Relaxed crystal structures

CaGa2GeN4 (I-42m), relaxed in r2SCAN:
{"group": "I-42m", "cell": {"a": 4.899, "c": 8.327}, "sites": [["Ca", "2a", 0, 0, 0], ["Ga", "4d", 0, 0.5, 0.25], ["Ge", "2b", 0, 0, 0.5], ["N", "8i", 0.2132, 0.2132, 0.364]]}

MgAl2SnN4 (I-42m), relaxed in r2SCAN:
{"group": "I-42m", "cell": {"a": 4.566, "c": 9.214}, "sites": [["Mg", "2a", 0, 0, 0], ["Al", "4d", 0, 0.5, 0.25], ["Sn", "2b", 0, 0, 0.5], ["N", "8i", 0.2501, 0.2501, 0.3611]]}
